Relaxed structures from a DFT study of Ti(CH3)Cp2 adsorbed on Al-terminated Al3Ti(110)

They can include metastable forms and reference structures, such as a clean host or a free molecule. Learned potentials proposed many of the starting structures, and made any amorphous part.

A slab (Al88C11H13Ti25), relaxed in rev-vdW-DF2 with the first 64 atoms held:
137
Lattice="13.8447 0 0 -3.1364 13.4847 0 0 0 27.5" pbc="T T F"
Al 2.4 0.843 6
Al 9.322 0.843 6
Al 0.277 2.528 6
Al 7.2 2.528 6
Al 5.077 4.214 6
Al 11.999 4.214 6
Al 2.954 5.9 6
Al 9.877 5.9 6
Al 0.832 7.585 6
Al 7.754 7.585 6
Al -1.291 9.271 6
Al 5.631 9.271 6
Al 3.509 10.956 6
Al 10.431 10.956 6
Al 1.386 12.642 6
Al 8.309 12.642 6
Al 0 0 7.355
Ti 6.922 0 7.355
Al 4.8 1.686 7.355
Ti 11.722 1.686 7.355
Ti 2.677 3.371 7.355
Al 9.599 3.371 7.355
Al 0.554 5.057 7.355
Ti 7.477 5.057 7.355
Ti -1.568 6.742 7.355
Al 5.354 6.742 7.355
Ti 3.232 8.428 7.355
Al 10.154 8.428 7.355
Al 1.109 10.114 7.355
Ti 8.031 10.114 7.355
Ti -1.014 11.799 7.355
Al 5.909 11.799 7.355
Al 2.4 0.843 8.71
Al 9.322 0.843 8.71
Al 0.277 2.528 8.71
Al 7.2 2.528 8.71
Al 5.077 4.214 8.71
Al 11.999 4.214 8.71
Al 2.954 5.9 8.71
Al 9.877 5.9 8.71
Al 0.832 7.585 8.71
Al 7.754 7.585 8.71
Al -1.291 9.271 8.71
Al 5.631 9.271 8.71
Al 3.509 10.956 8.71
Al 10.431 10.956 8.71
Al 1.386 12.642 8.71
Al 8.309 12.642 8.71
Ti 0 0 10.066
Al 6.922 0 10.066
Ti 4.8 1.686 10.066
Al 11.722 1.686 10.066
Al 2.677 3.371 10.066
Ti 9.599 3.371 10.066
Ti 0.554 5.057 10.066
Al 7.477 5.057 10.066
Al -1.568 6.742 10.066
Ti 5.354 6.742 10.066
Al 3.232 8.428 10.066
Ti 10.154 8.428 10.066
Ti 1.109 10.114 10.066
Al 8.031 10.114 10.066
Al -1.014 11.799 10.066
Ti 5.909 11.799 10.066
Al 2.394 0.842 11.401
Al 9.323 0.844 11.401
Al 0.276 2.528 11.414
Al 7.204 2.531 11.389
Al 5.076 4.21 11.411
Al 12.002 4.215 11.412
Al 2.952 5.898 11.419
Al 9.878 5.902 11.412
Al 0.837 7.589 11.396
Al 7.751 7.584 11.415
Al -1.29 9.272 11.395
Al 5.629 9.269 11.376
Al 10.429 10.953 11.413
Al 8.306 12.64 11.415
Al 3.513 10.961 11.475
Al 1.387 12.648 11.481
Ti 6.941 0.029 12.75
Ti 11.724 1.684 12.78
Ti 2.679 3.365 12.785
Ti 7.481 5.058 12.775
Ti -1.563 6.742 12.775
Ti 3.238 8.426 12.777
Ti 8.027 10.113 12.78
Ti -1.026 11.794 12.764
Al 4.798 1.662 12.941
Al 9.617 3.387 12.951
Al 0.555 5.044 12.955
Al 5.349 6.725 12.953
Al 10.148 8.423 12.954
Al 1.146 10.155 12.982
Al 5.876 11.788 12.983
Al 10.705 13.482 12.957
Al 2.391 0.844 14.041
Al 9.335 0.853 14.028
Al 7.217 2.549 14.01
Al 0.831 7.567 14.017
Al 5.645 9.241 13.984
Al -1.296 9.26 14.019
Al 0.273 2.526 14.063
Al 5.083 4.211 14.055
Al 12.006 4.217 14.064
Al 2.958 5.902 14.067
Al 9.886 5.902 14.063
Al 7.762 7.574 14.061
Al 10.432 10.954 14.058
Al 8.308 12.64 14.061
Al 1.365 12.648 14.255
Al 3.504 10.996 14.36
H 5.394 1.377 15.739
H 1.187 9.463 15.843
H -0.64 11.452 16.057
H 7.758 0.199 16.311
H 5.126 11.111 16.338
C 4.088 10.748 16.432
H 4.101 9.65 16.497
C 5.651 0.863 16.661
C 0.992 10.062 16.73
C 0.06 11.138 16.827
C 6.909 0.282 16.985
Ti 2.214 12.041 17.047
H 3.832 11.054 17.501
C 4.821 0.75 17.804
H 3.792 1.095 17.869
C 1.633 9.913 17.982
C 0.162 11.663 18.14
H 2.403 9.183 18.219
C 3.722 13.326 18.338
H -0.42 12.488 18.539
C 5.571 0.136 18.84
C 1.145 10.915 18.85
H 4.531 12.853 18.89
H 2.075 13.4 19.842
H 1.446 11.063 19.883

A slab (Al88C11H13Ti25), relaxed in rev-vdW-DF2 with the first 64 atoms held:
137
Lattice="13.8447 0 0 -3.1364 13.4847 0 0 0 27.5" pbc="T T F"
Al 2.4 0.843 6
Al 9.322 0.843 6
Al 0.277 2.528 6
Al 7.2 2.528 6
Al 5.077 4.214 6
Al 11.999 4.214 6
Al 2.954 5.9 6
Al 9.877 5.9 6
Al 0.832 7.585 6
Al 7.754 7.585 6
Al -1.291 9.271 6
Al 5.631 9.271 6
Al 3.509 10.956 6
Al 10.431 10.956 6
Al 1.386 12.642 6
Al 8.309 12.642 6
Al 0 0 7.355
Ti 6.922 0 7.355
Al 4.8 1.686 7.355
Ti 11.722 1.686 7.355
Ti 2.677 3.371 7.355
Al 9.599 3.371 7.355
Al 0.554 5.057 7.355
Ti 7.477 5.057 7.355
Ti -1.568 6.742 7.355
Al 5.354 6.742 7.355
Ti 3.232 8.428 7.355
Al 10.154 8.428 7.355
Al 1.109 10.114 7.355
Ti 8.031 10.114 7.355
Ti -1.014 11.799 7.355
Al 5.909 11.799 7.355
Al 2.4 0.843 8.71
Al 9.322 0.843 8.71
Al 0.277 2.528 8.71
Al 7.2 2.528 8.71
Al 5.077 4.214 8.71
Al 11.999 4.214 8.71
Al 2.954 5.9 8.71
Al 9.877 5.9 8.71
Al 0.832 7.585 8.71
Al 7.754 7.585 8.71
Al -1.291 9.271 8.71
Al 5.631 9.271 8.71
Al 3.509 10.956 8.71
Al 10.431 10.956 8.71
Al 1.386 12.642 8.71
Al 8.309 12.642 8.71
Ti 0 0 10.066
Al 6.922 0 10.066
Ti 4.8 1.686 10.066
Al 11.722 1.686 10.066
Al 2.677 3.371 10.066
Ti 9.599 3.371 10.066
Ti 0.554 5.057 10.066
Al 7.477 5.057 10.066
Al -1.568 6.742 10.066
Ti 5.354 6.742 10.066
Al 3.232 8.428 10.066
Ti 10.154 8.428 10.066
Ti 1.109 10.114 10.066
Al 8.031 10.114 10.066
Al -1.014 11.799 10.066
Ti 5.909 11.799 10.066
Al 2.404 0.845 11.39
Al 9.321 0.842 11.413
Al 0.277 2.524 11.411
Al 7.203 2.529 11.412
Al 5.079 4.216 11.412
Al 11.997 4.213 11.418
Al 2.952 5.898 11.415
Al 9.882 5.904 11.398
Al 0.83 7.584 11.375
Al 7.755 7.587 11.393
Al 5.629 9.268 11.413
Al 3.506 10.954 11.415
Al 1.387 12.643 11.399
Al 8.303 12.641 11.402
Al -1.287 9.274 11.474
Al 10.433 10.961 11.482
Ti 6.926 -0.001 12.779
Ti 11.725 1.679 12.786
Ti 2.682 3.372 12.775
Ti 7.482 5.056 12.775
Ti -1.561 6.739 12.775
Ti 3.228 8.427 12.779
Ti 8.02 10.108 12.761
Ti -0.993 11.826 12.751
Al 10.709 13.461 12.945
Al 4.819 1.703 12.95
Al 9.602 3.359 12.956
Al 0.55 5.038 12.953
Al 5.349 6.737 12.954
Al 10.192 8.47 12.987
Al 1.077 10.101 12.987
Al 5.907 11.797 12.956
Al 2.418 0.863 14.01
Al 9.877 5.883 14.021
Al 0.85 7.553 13.981
Al 7.75 7.571 14.017
Al 8.302 12.641 14.044
Al 1.404 12.655 14.023
Al 9.32 0.84 14.063
Al 0.284 2.525 14.056
Al 7.208 2.531 14.063
Al 5.087 4.216 14.063
Al 12.003 4.216 14.067
Al 2.964 5.886 14.061
Al 5.634 9.268 14.057
Al 3.511 10.954 14.061
Al 10.418 10.966 14.259
Al -1.299 9.301 14.355
H -2.534 13.172 15.783
H 8.489 9.655 15.923
H 10.351 7.684 15.976
H -0.168 11.935 16.216
C -0.748 8.987 16.426
H 0.305 9.307 16.353
H -0.784 7.889 16.474
C -2.24 12.64 16.684
C 10.09 8.343 16.803
C 9.144 9.409 16.755
C -0.977 12.029 16.936
Ti 11.273 10.339 17.053
H -1.003 9.287 17.498
C 10.835 12.528 17.869
C 9.146 10.031 18.029
H 9.821 12.899 17.997
C 10.638 8.292 18.109
H 8.53 10.877 18.322
C -0.965 11.576 18.283
H 11.392 7.591 18.458
H -0.137 11.077 18.784
C 10.07 9.341 18.864
C -2.218 11.884 18.857
H 10.289 9.563 19.904
H -2.522 11.665 19.876

A slab (Al88C11H13Ti25, net moment 1.2 μB), relaxed in rev-vdW-DF2 with the first 64 atoms held:
137
Lattice="13.8447 0 0 -3.1364 13.4847 0 0 0 27.5" pbc="T T F"
Al 2.4 0.843 6
Al 9.322 0.843 6
Al 0.277 2.528 6
Al 7.2 2.528 6
Al 5.077 4.214 6
Al 11.999 4.214 6
Al 2.954 5.9 6
Al 9.877 5.9 6
Al 0.832 7.585 6
Al 7.754 7.585 6
Al -1.291 9.271 6
Al 5.631 9.271 6
Al 3.509 10.956 6
Al 10.431 10.956 6
Al 1.386 12.642 6
Al 8.309 12.642 6
Al 0 0 7.355
Ti 6.922 0 7.355
Al 4.8 1.686 7.355
Ti 11.722 1.686 7.355
Ti 2.677 3.371 7.355
Al 9.599 3.371 7.355
Al 0.554 5.057 7.355
Ti 7.477 5.057 7.355
Ti -1.568 6.742 7.355
Al 5.354 6.742 7.355
Ti 3.232 8.428 7.355
Al 10.154 8.428 7.355
Al 1.109 10.114 7.355
Ti 8.031 10.114 7.355
Ti -1.014 11.799 7.355
Al 5.909 11.799 7.355
Al 2.4 0.843 8.71
Al 9.322 0.843 8.71
Al 0.277 2.528 8.71
Al 7.2 2.528 8.71
Al 5.077 4.214 8.71
Al 11.999 4.214 8.71
Al 2.954 5.9 8.71
Al 9.877 5.9 8.71
Al 0.832 7.585 8.71
Al 7.754 7.585 8.71
Al -1.291 9.271 8.71
Al 5.631 9.271 8.71
Al 3.509 10.956 8.71
Al 10.431 10.956 8.71
Al 1.386 12.642 8.71
Al 8.309 12.642 8.71
Ti 0 0 10.066
Al 6.922 0 10.066
Ti 4.8 1.686 10.066
Al 11.722 1.686 10.066
Al 2.677 3.371 10.066
Ti 9.599 3.371 10.066
Ti 0.554 5.057 10.066
Al 7.477 5.057 10.066
Al -1.568 6.742 10.066
Ti 5.354 6.742 10.066
Al 3.232 8.428 10.066
Ti 10.154 8.428 10.066
Ti 1.109 10.114 10.066
Al 8.031 10.114 10.066
Al -1.014 11.799 10.066
Ti 5.909 11.799 10.066
Al 2.401 0.847 11.415
Al 9.326 0.841 11.415
Al 0.279 2.528 11.417
Al 7.204 2.525 11.38
Al 12 4.214 11.415
Al 2.95 5.904 11.378
Al 9.877 5.9 11.415
Al 0.827 7.586 11.414
Al 7.753 7.581 11.417
Al -1.293 9.272 11.414
Al 5.63 9.268 11.415
Al 3.508 10.956 11.416
Al 10.43 10.956 11.414
Al 1.386 12.645 11.412
Al 8.309 12.639 11.415
Al 5.078 4.216 11.456
Ti 11.727 1.682 12.782
Ti 2.67 3.386 12.773
Ti 7.49 5.045 12.764
Ti 12.272 6.746 12.782
Ti 3.227 8.43 12.78
Ti 8.028 10.107 12.786
Ti -1.013 11.804 12.782
Ti 3.788 13.482 12.78
Al 9.621 3.375 12.949
Al 0.002 0.001 12.964
Al 4.814 1.723 12.984
Al 0.534 5.052 12.95
Al 5.342 6.708 12.965
Al 10.15 8.425 12.968
Al 1.106 10.118 12.961
Al 5.91 11.795 12.963
Al 7.243 2.52 13.993
Al 2.912 5.911 13.996
Al 9.336 0.835 14.06
Al 2.401 0.854 14.056
Al 0.283 2.534 14.065
Al 12 4.214 14.066
Al 9.872 5.893 14.062
Al 0.816 7.594 14.059
Al 7.748 7.565 14.065
Al -1.296 9.277 14.061
Al 5.632 9.266 14.062
Al 3.508 10.957 14.068
Al 10.43 10.956 14.062
Al 1.382 12.643 14.056
Al 8.313 12.635 14.062
Al 5.092 4.225 14.26
H 4.894 1.554 16.139
C 5.089 4.392 16.316
H 4.116 3.944 16.627
H 5.151 5.458 16.558
H 6.002 3.842 16.652
C 4.875 1.487 17.227
H 7.045 1.245 17.731
H 2.687 1.659 17.696
C 3.712 1.551 18.046
C 6.013 1.336 18.066
Ti 5.042 3.43 18.538
H 6.622 6.056 18.561
H 3.935 6.291 18.604
C 5.945 5.515 19.218
C 4.53 5.638 19.239
C 5.553 1.306 19.406
C 4.135 1.438 19.394
C 6.32 4.529 20.165
C 4.019 4.728 20.2
H 6.177 1.208 20.291
H 3.489 1.458 20.268
H 7.334 4.209 20.39
H 2.972 4.586 20.456
C 5.128 4.049 20.78
H 5.073 3.293 21.558

A slab (Al88C11H13Ti25), relaxed in rev-vdW-DF2 with the first 64 atoms held:
137
Lattice="13.8447 0 0 -3.1364 13.4847 0 0 0 27.5" pbc="T T F"
Al 2.4 0.843 6
Al 9.322 0.843 6
Al 0.277 2.528 6
Al 7.2 2.528 6
Al 5.077 4.214 6
Al 11.999 4.214 6
Al 2.954 5.9 6
Al 9.877 5.9 6
Al 0.832 7.585 6
Al 7.754 7.585 6
Al -1.291 9.271 6
Al 5.631 9.271 6
Al 3.509 10.956 6
Al 10.431 10.956 6
Al 1.386 12.642 6
Al 8.309 12.642 6
Al 0 0 7.355
Ti 6.922 0 7.355
Al 4.8 1.686 7.355
Ti 11.722 1.686 7.355
Ti 2.677 3.371 7.355
Al 9.599 3.371 7.355
Al 0.554 5.057 7.355
Ti 7.477 5.057 7.355
Ti -1.568 6.742 7.355
Al 5.354 6.742 7.355
Ti 3.232 8.428 7.355
Al 10.154 8.428 7.355
Al 1.109 10.114 7.355
Ti 8.031 10.114 7.355
Ti -1.014 11.799 7.355
Al 5.909 11.799 7.355
Al 2.4 0.843 8.71
Al 9.322 0.843 8.71
Al 0.277 2.528 8.71
Al 7.2 2.528 8.71
Al 5.077 4.214 8.71
Al 11.999 4.214 8.71
Al 2.954 5.9 8.71
Al 9.877 5.9 8.71
Al 0.832 7.585 8.71
Al 7.754 7.585 8.71
Al -1.291 9.271 8.71
Al 5.631 9.271 8.71
Al 3.509 10.956 8.71
Al 10.431 10.956 8.71
Al 1.386 12.642 8.71
Al 8.309 12.642 8.71
Ti 0 0 10.066
Al 6.922 0 10.066
Ti 4.8 1.686 10.066
Al 11.722 1.686 10.066
Al 2.677 3.371 10.066
Ti 9.599 3.371 10.066
Ti 0.554 5.057 10.066
Al 7.477 5.057 10.066
Al -1.568 6.742 10.066
Ti 5.354 6.742 10.066
Al 3.232 8.428 10.066
Ti 10.154 8.428 10.066
Ti 1.109 10.114 10.066
Al 8.031 10.114 10.066
Al -1.014 11.799 10.066
Ti 5.909 11.799 10.066
Al 2.401 0.844 11.399
Al 9.322 0.84 11.415
Al 0.276 2.525 11.415
Al 7.202 2.531 11.412
Al 5.077 4.218 11.412
Al 11.997 4.211 11.413
Al 2.954 5.898 11.414
Al 9.878 5.901 11.394
Al 0.832 7.58 11.401
Al 7.757 7.591 11.398
Al 5.631 9.268 11.418
Al 3.505 10.955 11.411
Al 1.387 12.646 11.389
Al 8.308 12.639 11.376
Al -1.286 9.274 11.481
Al 10.434 10.961 11.475
Ti 6.923 0.004 12.775
Ti 11.723 1.681 12.78
Ti 2.676 3.374 12.779
Ti 7.476 5.062 12.775
Ti 12.275 6.73 12.762
Ti 3.225 8.429 12.785
Ti 8.028 10.119 12.775
Ti -0.991 11.825 12.751
Al 4.813 1.708 12.95
Al 1.087 10.109 12.943
Al 9.596 3.365 12.954
Al 0.553 5.054 12.957
Al 5.343 6.741 12.955
Al 10.187 8.474 12.985
Al 5.893 11.791 12.953
Al 10.704 13.449 12.988
Al 2.409 0.862 14.024
Al 9.867 5.893 14.019
Al 0.835 7.579 14.041
Al 7.738 7.582 14.02
Al 1.403 12.665 14.009
Al 8.274 12.65 13.984
Al 9.308 0.849 14.061
Al 0.275 2.529 14.061
Al 7.201 2.539 14.063
Al 5.079 4.223 14.064
Al 11.997 4.215 14.057
Al 2.953 5.896 14.063
Al 5.633 9.275 14.066
Al 3.504 10.962 14.055
Al -1.276 9.258 14.256
Al 10.462 10.951 14.358
H 0.671 10.638 15.768
H 9.475 8.356 15.915
H 11.847 7.05 15.984
H -1.072 12.654 16.229
C 10.041 11.41 16.433
H 10.113 12.509 16.362
H 8.98 11.126 16.481
C 0.092 10.795 16.674
C 11.415 7.639 16.789
C 10.145 8.288 16.77
C -0.791 11.881 16.941
Ti -2.067 9.941 17.051
H 10.393 11.229 17.504
C 0.17 10.012 17.853
H 0.765 9.109 17.969
C 11.964 7.828 18.082
C 9.906 8.837 18.053
C -1.225 11.779 18.291
H -0.922 7.45 18.424
H 9.025 9.401 18.352
H -1.896 12.466 18.802
C 11.035 8.576 18.861
C -0.632 10.626 18.851
H 11.154 8.87 19.899
H -0.771 10.268 19.867
